Relaxed structures: Pnma SrCaGe(100) on Pnma SrCaSi(100)

1 cell of SrCaGe(100) on 1 of SrCaSi(100), with [010] along [010]; the film is strained by −0.1% and −0.2% in the plane and +0.1% along its normal. The learned potential PET-MAD placed the film on the substrate, for up to three pairs of terminations. DFT then relaxed up to 6 Å on each side of the interface, with the rest of the substrate held and the rest of the film rigid, and the same atoms of each slab alone.

The interface (24 Ca, 12 Ge, 12 Si and 24 Sr atoms), relaxed in r2SCAN+rVV10:
72
Lattice="4.911 0 0 0 9.1053 0 0 0 60.48" pbc="T T F"
Sr 1.228 7.402 6.554
Ca 1.222 3.647 7.186
Si 3.684 5.574 7.798
Si 1.226 0.948 8.375
Ca 3.684 8.548 8.95
Sr 3.685 2.92 9.908
Sr 1.229 6.197 10.281
Ca 1.227 0.663 11.362
Si 3.683 8.139 11.996
Si 1.228 3.587 12.269
Ca 3.683 5.227 12.957
Sr 3.683 1.633 13.976
Sr 1.228 7.472 14.322
Ca 1.228 3.878 15.341
Si 3.683 5.519 16.029
Si 1.228 0.966 16.302
Ca 3.683 8.431 16.99
Sr 3.683 2.92 18.009
Sr 1.228 6.186 18.355
Ca 1.228 0.674 19.374
Si 3.683 8.139 20.062
Si 1.228 3.587 20.335
Ca 3.683 5.227 21.023
Sr 3.683 1.633 22.042
Sr 1.228 7.472 22.388
Ca 1.228 3.878 23.407
Si 3.683 5.519 24.096
Si 1.228 0.966 24.368
Ca 3.683 8.436 25.05
Sr 3.683 2.919 26.066
Sr 1.227 6.199 26.399
Ca 1.227 0.685 27.433
Si 3.683 8.151 28.11
Si 1.227 3.601 28.377
Ca 3.682 5.237 29.055
Sr 3.682 1.648 30.082
Sr 1.226 7.473 30.413
Ca 1.227 3.88 31.441
Ge 3.682 5.514 32.128
Ge 1.226 0.965 32.396
Ca 3.681 8.427 33.077
Sr 3.682 2.916 34.105
Sr 1.225 6.192 34.447
Ca 1.226 0.677 35.472
Ge 3.682 8.149 36.154
Ge 1.226 3.596 36.427
Ca 3.679 5.219 37.108
Sr 3.68 1.656 38.139
Sr 1.229 7.458 38.487
Ca 1.226 3.89 39.518
Ge 3.681 5.515 40.198
Ge 1.226 0.962 40.476
Ca 3.684 8.445 41.157
Sr 3.683 2.903 42.189
Sr 1.223 6.206 42.533
Ca 1.226 0.667 43.566
Ge 3.682 8.149 44.25
Ge 1.226 3.596 44.522
Ca 3.679 5.219 45.204
Sr 3.68 1.656 46.235
Sr 1.229 7.458 46.583
Ca 1.226 3.89 47.614
Ge 3.681 5.515 48.293
Ge 1.226 0.962 48.571
Ca 3.684 8.428 49.189
Sr 3.683 2.889 50.278
Sr 1.224 6.183 50.662
Ca 1.23 0.544 51.616
Ge 3.685 8.141 52.175
Ge 1.22 3.516 52.8
Ca 3.672 5.452 53.376
Sr 3.677 1.68 54.029

The strained slab of Pnma SrCaGe(100) alone (12 Ca, 12 Ge and 12 Sr atoms), relaxed in r2SCAN+rVV10:
36
Lattice="4.911 0 0 0 9.1053 0 0 0 38.4" pbc="T T F"
Sr 1.222 7.406 7.514
Ca 1.222 3.643 8.114
Ge 3.677 5.593 8.768
Ge 1.222 0.97 9.35
Ca 3.677 8.57 9.91
Sr 3.678 2.952 10.855
Sr 1.221 6.22 11.284
Ca 1.222 0.699 12.339
Ge 3.678 8.148 12.994
Ge 1.221 3.595 13.266
Ca 3.675 5.218 13.948
Sr 3.676 1.655 14.979
Sr 1.225 7.457 15.327
Ca 1.222 3.89 16.357
Ge 3.677 5.515 17.037
Ge 1.222 0.962 17.315
Ca 3.68 8.444 17.997
Sr 3.678 2.902 19.028
Sr 1.218 6.205 19.373
Ca 1.221 0.667 20.405
Ge 3.678 8.148 21.09
Ge 1.221 3.595 21.362
Ca 3.675 5.218 22.044
Sr 3.676 1.655 23.074
Sr 1.225 7.457 23.422
Ca 1.222 3.89 24.453
Ge 3.677 5.515 25.133
Ge 1.222 0.962 25.411
Ca 3.68 8.427 26.028
Sr 3.679 2.888 27.118
Sr 1.22 6.183 27.502
Ca 1.226 0.543 28.456
Ge 3.681 8.14 29.015
Ge 1.215 3.515 29.64
Ca 3.668 5.451 30.216
Sr 3.672 1.679 30.868
